Relaxed crystal structures

KTlTe2 (I222), relaxed in r2SCAN+rVV10:
{"group": "I222", "cell": {"a": 6.211, "b": 13.026, "c": 13.443}, "sites": [["K", "8k", 0.2487, 0.2312, 0.085], ["Tl", "8k", 0.2489, 0.4239, 0.2735], ["Te", "2a", 0, 0, 0], ["Te", "2b", 0.5, 0, 0], ["Te", "4f", 0.2704, 0, 0.5], ["Te", "8k", 0.2458, 0.1594, 0.3367]]}
